Relaxed structures: P21/c La2Si2O7(001) on I41/amd CaCrO4(110)

2 cells of La2Si2O7(001) on 3 of CaCrO4(110), with [1-10] along [1-10]; the film is strained by +3.9% and −2.8% in the plane and −0.5% along its normal. The learned potential PET-MAD placed the film on the substrate, for up to three pairs of terminations. DFT then relaxed up to 6 Å on each side of the interface, with the rest of the substrate held and the rest of the film rigid, and the same atoms of each slab alone.

The strained slab of P21/c La2Si2O7(001) alone (24 La, 84 O and 24 Si atoms), relaxed in r2SCAN+rVV10:
132
Lattice="-8.7021 5.3339 0 -0.553 -10.6678 0 0 0 33.6" pbc="T T F"
O -3.735 -5.302 6.656
O -7.804 2.706 6.659
La -5.733 -5.233 7.629
La -1.103 -2.564 7.629
O -1.374 -4.666 7.722
O -5.445 3.333 7.733
Si -2.626 -5.667 7.787
Si -6.699 2.334 7.791
O -2.192 -7.2 7.928
O -6.269 0.8 7.928
O -7.833 -1.56 9.126
O -3.205 1.108 9.125
La -1.472 -8.839 9.17
O -3.52 -5.249 9.184
O -5.318 -3.367 9.193
La -5.547 -0.84 9.17
O -0.691 -0.699 9.194
O -7.595 2.752 9.187
O -7.463 -5.263 9.512
O -2.834 -2.597 9.511
Si -3.868 -3.799 9.863
Si -7.943 4.203 9.865
Si -8.155 -1.358 10.678
Si -3.528 1.309 10.678
O -4.731 -7.927 11.123
O -8.805 0.074 11.123
O -9.053 -2.633 11.162
O -4.425 0.033 11.162
O -4.157 -3.953 11.443
O -6.688 -1.498 11.416
O -2.061 1.169 11.416
O -8.232 4.049 11.444
La -6.649 -4.063 11.513
La -2.022 -1.396 11.513
Si -5.123 -7.375 12.613
O -6.11 -6.098 12.565
Si -0.496 -4.708 12.613
O -1.482 -3.431 12.565
La -1.547 -8.345 13.311
La -5.621 -0.344 13.311
O -1.288 -5.863 13.442
O -5.363 2.138 13.442
O -3.812 -6.982 13.517
O -7.887 1.019 13.517
O -8.084 -4.027 13.597
O -3.457 -1.36 13.597
O -5.601 -3.307 13.696
O -0.973 -0.64 13.696
La -3.545 -4.485 13.785
La -7.62 3.516 13.785
Si -6.991 -3.241 14.524
Si -2.363 -0.575 14.524
O -7.341 -1.667 14.643
O -2.713 1 14.643
O -1.489 -7.552 15.615
O -5.564 0.449 15.615
La -4.643 -8.122 15.665
La -8.717 -0.121 15.665
O -6.835 -6.709 15.791
O -2.207 -4.042 15.791
O -4.592 -5.447 16.007
O -6.859 -3.972 15.976
O -2.231 -1.306 15.976
O -8.667 2.554 16.007
Si -6.162 -5.358 16.454
Si -1.534 -2.691 16.454
Si -1.652 -7.779 17.205
Si -5.727 0.222 17.205
O -3.223 -7.691 17.65
O -7.297 0.309 17.65
O -0.952 -9.163 17.682
O -5.027 -1.162 17.682
O -0.982 -6.427 17.867
O -5.056 1.574 17.867
O -6.321 -5.585 18.044
La -3.176 -5.015 17.996
O -1.694 -2.918 18.044
La -7.251 2.986 17.996
O -4.544 -3.465 19.02
O -8.619 4.536 19.02
Si -0.82 -9.89 19.136
Si -4.895 -1.889 19.136
La -8.345 -0.652 19.873
La -3.718 2.015 19.873
O -6.285 -1.823 19.963
O -1.658 0.844 19.963
O -3.997 -6.154 20.142
O -8.428 -3.77 20.061
O -3.801 -1.103 20.061
O -8.071 1.847 20.142
O -1.891 -4.608 20.218
O -5.965 3.393 20.218
La -6.267 -4.791 20.349
La -1.639 -2.124 20.349
Si -2.683 -5.769 21.035
Si -6.757 2.232 21.035
O -1.686 -7.036 21.085
O -5.761 0.965 21.085
La -1.118 -9.044 22.162
O -5.239 -3.601 22.221
O -7.744 -1.151 22.201
La -5.193 -1.043 22.162
O -0.611 -0.934 22.221
O -3.116 1.516 22.201
O -7.469 -5.219 22.486
O -3.146 -5.237 22.507
O -2.841 -2.552 22.486
O -7.22 2.764 22.507
Si -3.773 -3.8 22.964
Si -7.847 4.201 22.964
Si -7.93 -1.337 23.785
Si -3.303 1.33 23.785
O -8.5 -2.841 24.158
O -3.872 -0.174 24.158
O -2.368 -9.267 24.43
O -6.442 -1.266 24.43
O -0.372 -5.707 24.459
La -6.4 -4.289 24.467
O -4.137 -3.626 24.508
La -1.772 -1.622 24.467
O -4.447 2.294 24.459
O -8.212 4.375 24.508
O -5.931 -6.109 25.575
O -1.303 -3.442 25.575
Si -4.904 -7.306 25.805
O -3.384 -6.777 25.825
Si -0.277 -4.639 25.805
O -7.458 1.224 25.825
La -1.434 -7.55 25.981
La -5.508 0.451 25.981
O -0.575 -5.723 26.968
O -4.649 2.277 26.968

The interface (24 Ca, 24 Cr, 24 La, 180 O and 24 Si atoms), relaxed in r2SCAN+rVV10:
276
Lattice="-8.7021 5.3339 0 -0.553 -10.6678 0 0 0 56" pbc="T T F"
O -1.772 -9.353 7.249
O -2.043 -6.659 7.24
O -4.488 -4.019 7.249
O -4.759 -1.325 7.24
O -7.205 1.315 7.249
O -7.476 4.009 7.24
Cr -1.913 -8.004 8.141
Cr -4.629 -2.67 8.141
Cr -7.346 2.664 8.141
Ca -6.267 -5.335 8.317
Ca -0.281 -5.335 8.317
Ca -2.997 -0.001 8.317
O -3.272 -8.317 9.053
O -0.566 -7.688 9.067
O -5.988 -2.983 9.053
O -3.282 -2.354 9.067
O -8.705 2.351 9.053
O -5.999 2.98 9.067
O -4.588 -5.687 9.845
O -7.947 -4.978 9.836
O -1.961 -4.978 9.836
O -7.304 -0.353 9.845
O -1.318 -0.353 9.845
O -4.677 0.356 9.836
Ca -7.622 -2.667 10.716
Ca -1.636 -2.667 10.716
Ca -4.352 2.667 10.716
Cr -3.271 -5.334 10.755
Cr -5.987 0 10.755
Cr -0.001 0 10.755
O -0.802 -9.339 11.672
O -3.015 -6.664 11.668
O -3.518 -4.006 11.672
O -5.731 -1.331 11.668
O -6.235 1.328 11.672
O -8.447 4.003 11.668
O -6 -6.662 12.361
O -6.525 -4.008 12.358
O -0.539 -4.008 12.358
O -8.716 -1.328 12.361
O -2.73 -1.328 12.361
O -3.255 1.326 12.358
Ca -1.911 -8.001 13.281
Cr -6.262 -5.334 13.281
Cr -0.276 -5.334 13.281
Ca -4.628 -2.667 13.281
Cr -2.993 0 13.281
Ca -7.344 2.667 13.281
O -7.579 -5.711 14.207
O -1.593 -5.711 14.207
O -4.945 -4.957 14.207
O -4.31 -0.377 14.207
O -7.662 0.377 14.207
O -1.676 0.377 14.207
O -3.587 -7.624 14.907
O -8.937 -3.044 14.907
O -2.952 -3.044 14.907
O -6.303 -2.29 14.907
O -0.318 -2.29 14.907
O -5.668 2.29 14.907
Ca -3.269 -5.334 15.833
Cr -7.621 -2.667 15.833
Cr -1.635 -2.667 15.833
Ca -5.986 0 15.833
Ca 0 0 15.833
Cr -4.351 2.667 15.833
O -5.166 -6.656 16.759
O -7.359 -4.011 16.759
O -1.373 -4.011 16.759
O -7.882 -1.322 16.759
O -1.897 -1.322 16.759
O -4.089 1.322 16.759
O -1.649 -9.345 17.459
O -2.173 -6.656 17.459
O -4.366 -4.012 17.459
O -4.89 -1.322 17.459
O -7.082 1.322 17.459
O -7.606 4.011 17.459
Cr -1.911 -8.001 18.385
Ca -6.262 -5.334 18.385
Ca -0.276 -5.334 18.385
Cr -4.628 -2.667 18.385
Ca -2.993 0 18.385
Cr -7.344 2.667 18.385
O -3.228 -8.378 19.311
O -0.594 -7.624 19.311
O -5.945 -3.044 19.311
O -3.311 -2.29 19.311
O -8.661 2.29 19.311
O -6.027 3.044 19.311
O -4.586 -5.711 20.01
O -7.938 -4.957 20.01
O -1.952 -4.957 20.01
O -7.303 -0.377 20.01
O -1.317 -0.377 20.01
O -4.669 0.377 20.01
Cr -3.269 -5.334 20.936
Ca -7.621 -2.667 20.936
Ca -1.635 -2.667 20.936
Cr -5.986 0 20.936
Cr 0 0 20.936
Ca -4.351 2.667 20.936
O -6.239 1.339 21.84
O -8.446 3.997 21.839
O -0.814 -9.344 21.86
O -3.01 -6.665 21.857
O -3.539 -4.001 21.851
O -5.725 -1.319 21.869
O -6.057 -6.588 22.486
O -0.515 -4.03 22.473
O -6.592 -3.928 22.622
O -8.72 -1.357 22.56
O -2.712 -1.324 22.576
O -3.234 1.351 22.608
Cr -0.311 -5.338 23.434
Ca -7.363 2.679 23.372
Ca -1.887 -8.025 23.511
Cr -6.272 -5.293 23.466
Ca -4.618 -2.632 23.523
Cr -2.958 0.004 23.513
O -1.666 -5.666 24.282
O -4.911 -4.94 24.309
O -4.277 -0.382 24.44
O -7.733 0.39 24.393
O -1.666 0.361 24.42
O -7.497 -5.699 24.471
O -5.566 2.227 24.811
O -0.242 -2.218 24.959
O -3.499 -7.67 25.244
O -2.941 -2.958 25.157
O -8.984 -2.663 25.273
O -6.306 -2.276 25.296
Ca -6.026 0.017 25.841
Cr -1.491 -2.693 25.93
Cr -4.421 2.691 25.884
Ca -3.324 -5.178 25.956
Cr -7.671 -2.528 26.214
Ca -8.117 4.779 26.524
O -1.088 -4.144 26.576
O -5.408 -6.615 26.651
O -1.576 -1.523 27.03
O -4.438 1.485 27.031
O -7.58 -3.881 27.098
O -7.758 -1.154 27.176
O -3.182 -4.892 28.12
O -7.464 3.444 28.15
La -0.845 -5.311 28.804
La -5.202 2.93 29.038
O -0.88 -3.212 29.339
O -5.343 -5.705 29.54
Si -8.105 2.685 29.454
Si -3.802 -5.288 29.575
O -7.053 1.39 29.621
O -2.778 -6.554 29.927
O -3.634 -4.113 30.682
O -7.857 3.671 30.729
O -8.628 -0.882 30.798
O -4.098 1.792 30.792
La -1.931 -8.516 31.034
O -6.115 -2.838 31.049
La -6.035 -0.474 31.003
O -1.497 -0.217 31.076
O -8.564 -4.409 31.479
O -3.992 -1.619 31.489
Si -4.59 -3.136 31.563
Si -8.686 4.782 31.598
Si -8.839 -0.739 32.405
Si -4.234 1.936 32.408
O -5.386 -7.287 32.843
O -0.753 -4.64 32.846
O -1.012 -7.342 32.896
O -5.13 0.692 32.907
O -3.278 -8.91 33.019
O -7.336 -0.908 33.037
O -4.755 -3.644 33.101
O -0.15 -1.03 33.138
La -7.23 -3.532 33.194
La -2.629 -0.879 33.22
O -6.794 -5.535 34.341
O -2.171 -2.879 34.346
Si -5.789 -6.789 34.356
Si -1.158 -4.127 34.353
La -2.197 -7.781 35.033
La -6.272 0.22 35.033
O -4.463 -6.419 35.239
O -1.938 -5.299 35.164
O -8.537 1.582 35.239
O -6.013 2.702 35.164
O -8.735 -3.463 35.319
O -4.107 -0.796 35.319
O -6.251 -2.743 35.418
O -1.624 -0.076 35.418
La -4.196 -3.922 35.507
La -8.27 4.079 35.507
Si -7.641 -2.678 36.246
Si -3.014 -0.011 36.246
O -7.991 -1.103 36.365
O -3.364 1.564 36.365
O -2.139 -6.989 37.337
O -6.214 1.012 37.337
La -5.293 -7.559 37.387
La -0.665 -4.892 37.387
O -7.485 -6.145 37.513
O -2.858 -3.478 37.513
O -5.243 -4.883 37.729
O -7.509 -3.409 37.698
O -0.615 -2.216 37.729
O -2.882 -0.742 37.698
Si -6.812 -4.795 38.176
Si -2.185 -2.128 38.176
Si -2.303 -7.215 38.927
Si -6.377 0.786 38.927
O -1.603 -8.599 39.404
O -3.873 -7.128 39.372
O -5.677 -0.598 39.404
O -7.948 0.873 39.372
O -1.632 -5.863 39.589
O -5.707 2.138 39.589
La -3.827 -4.452 39.718
La -7.901 3.549 39.718
O -6.972 -5.022 39.766
O -2.344 -2.355 39.766
O -5.195 -2.901 40.742
O -0.567 -0.234 40.742
Si -1.471 -9.327 40.858
Si -5.545 -1.326 40.858
La -0.293 -5.422 41.594
La -4.368 2.579 41.594
O -6.936 -1.26 41.685
O -2.308 1.407 41.685
O -9.079 -3.207 41.783
O -4.451 -0.54 41.783
O -4.647 -5.59 41.864
O -2.541 -4.045 41.94
O -8.722 2.411 41.864
O -6.616 3.956 41.94
La -6.917 -4.228 42.07
La -2.29 -1.561 42.07
O -2.337 -6.473 42.807
Si -3.333 -5.206 42.757
O -6.411 1.528 42.807
Si -7.408 2.795 42.757
La -1.868 -8.461 43.913
La -5.942 -0.46 43.913
O -4.336 -8.329 43.965
O -8.41 -0.328 43.965
O -5.896 -3.112 44.06
O -1.269 -0.445 44.06
O -8.152 -4.686 44.213
O -3.525 -2.019 44.213
O -3.765 -4.699 44.25
O -7.84 3.302 44.25
Si -4.401 -3.284 44.709
Si -8.476 4.717 44.709
Si -8.581 -0.772 45.523
Si -3.953 1.894 45.523
O -0.562 -7.584 45.631
O -4.637 0.417 45.631
O -2.989 -9.129 46.036
O -7.064 -1.129 46.036
La -7.239 -3.5 46.077
La -2.611 -0.833 46.077
O -5.336 -7.654 46.346
O -0.709 -4.987 46.346
O -4.619 -3.181 46.316
O -8.694 4.819 46.316
O -6.476 -5.397 47.302
O -1.848 -2.73 47.302
Si -5.469 -6.692 47.651
Si -0.842 -4.025 47.651
O -4.037 -6.131 48.071
O -8.112 1.87 48.071
La -3.715 -4.056 48.332
La -7.79 3.945 48.332
O -1.694 -4.713 48.834
O -5.769 3.288 48.834

The strained slab of P21/c La2Si2O7(001) alone (24 La, 84 O and 24 Si atoms), relaxed in r2SCAN+rVV10:
132
Lattice="-8.7021 5.3339 0 -0.553 -10.6678 0 0 0 33.6" pbc="T T F"
O -2.846 -4.519 6.503
O -6.919 3.481 6.501
La -0.817 -5.141 7.029
La -4.889 2.861 7.03
O -5.163 -5.708 7.233
O -0.534 -3.042 7.232
Si -3.712 -5.21 7.677
Si -7.785 2.79 7.676
O -2.747 -6.547 7.992
O -6.819 1.455 7.994
O -3.811 -4.263 8.996
O -8.657 -0.729 9.035
O -4.028 1.938 9.036
O -7.886 3.739 8.994
La -1.933 -8.422 9.289
O -6.166 -2.794 9.319
La -6.007 -0.422 9.288
O -1.539 -0.126 9.319
O -8.601 -4.337 9.732
O -3.974 -1.67 9.732
Si -4.651 -3.152 9.834
Si -8.725 4.849 9.833
Si -8.856 -0.623 10.649
Si -4.228 2.043 10.649
O -5.415 -7.202 11.098
O -1.016 -7.237 11.139
O -0.787 -4.535 11.098
O -5.09 0.764 11.139
O -3.28 -8.801 11.282
O -7.355 -0.8 11.281
O -4.829 -3.614 11.383
O -0.202 -0.948 11.382
La -7.293 -3.454 11.463
La -2.665 -0.787 11.463
Si -5.827 -6.698 12.606
O -6.847 -5.455 12.594
Si -1.2 -4.032 12.607
O -2.22 -2.788 12.594
La -2.238 -7.688 13.284
La -6.313 0.313 13.284
O -1.979 -5.206 13.415
O -6.054 2.795 13.415
O -4.504 -6.325 13.49
O -8.578 1.675 13.49
O -8.775 -3.37 13.57
O -4.148 -0.703 13.57
O -6.292 -2.65 13.669
O -1.664 0.017 13.669
La -4.236 -3.828 13.758
La -8.311 4.172 13.758
Si -7.682 -2.585 14.497
Si -3.054 0.082 14.497
O -8.032 -1.01 14.616
O -3.405 1.657 14.616
La -5.334 -7.465 15.638
O -2.18 -6.895 15.588
La -0.706 -4.798 15.638
O -6.255 1.106 15.588
O -7.526 -6.052 15.764
O -2.898 -3.385 15.764
O -7.55 -3.316 15.949
O -2.922 -0.649 15.949
O -5.284 -4.79 15.98
O -0.656 -2.123 15.98
Si -6.853 -4.701 16.427
Si -2.225 -2.034 16.427
Si -2.344 -7.122 17.178
Si -6.418 0.879 17.178
O -3.914 -7.035 17.623
O -7.988 0.966 17.623
O -1.644 -8.506 17.655
O -5.718 -0.505 17.655
O -1.673 -5.77 17.84
O -5.748 2.231 17.84
O -7.012 -4.928 18.017
La -3.868 -4.358 17.969
O -2.385 -2.261 18.017
La -7.942 3.642 17.969
O -5.236 -2.808 18.994
O -0.608 -0.141 18.994
Si -1.512 -9.233 19.109
Si -5.586 -1.232 19.109
La -0.334 -5.329 19.846
La -4.409 2.672 19.846
O -2.902 -9.167 19.936
O -6.976 -1.166 19.936
O -9.12 -3.113 20.034
O -4.492 -0.446 20.034
O -4.688 -5.497 20.115
O -8.762 2.504 20.115
O -2.582 -3.951 20.191
O -6.657 4.05 20.191
La -6.958 -4.134 20.322
La -2.33 -1.468 20.322
Si -3.374 -5.112 21.009
Si -7.449 2.888 21.009
O -2.378 -6.379 21.058
O -6.452 1.622 21.058
La -1.908 -8.367 22.164
O -4.376 -8.235 22.217
La -5.983 -0.367 22.164
O -8.451 -0.234 22.217
O -5.937 -3.018 22.311
O -1.309 -0.352 22.311
O -8.193 -4.593 22.464
O -3.806 -4.605 22.501
O -3.566 -1.926 22.464
O -7.88 3.396 22.501
Si -4.442 -3.191 22.96
Si -8.516 4.81 22.96
Si -8.622 -0.679 23.774
Si -3.994 1.988 23.774
O -0.603 -7.491 23.883
O -4.678 0.51 23.883
O -3.03 -9.036 24.287
La -7.279 -3.406 24.328
O -7.105 -1.035 24.287
La -2.652 -0.739 24.328
O -5.377 -7.56 24.598
O -0.75 -4.893 24.598
O -4.66 -3.088 24.568
O -0.033 -0.421 24.568
O -6.517 -5.303 25.553
O -1.889 -2.636 25.553
Si -5.51 -6.599 25.902
Si -0.882 -3.932 25.902
O -4.078 -6.038 26.323
O -8.152 1.963 26.323
La -3.756 -3.963 26.583
La -7.831 4.038 26.583
O -1.735 -4.62 27.085
O -5.81 3.381 27.085
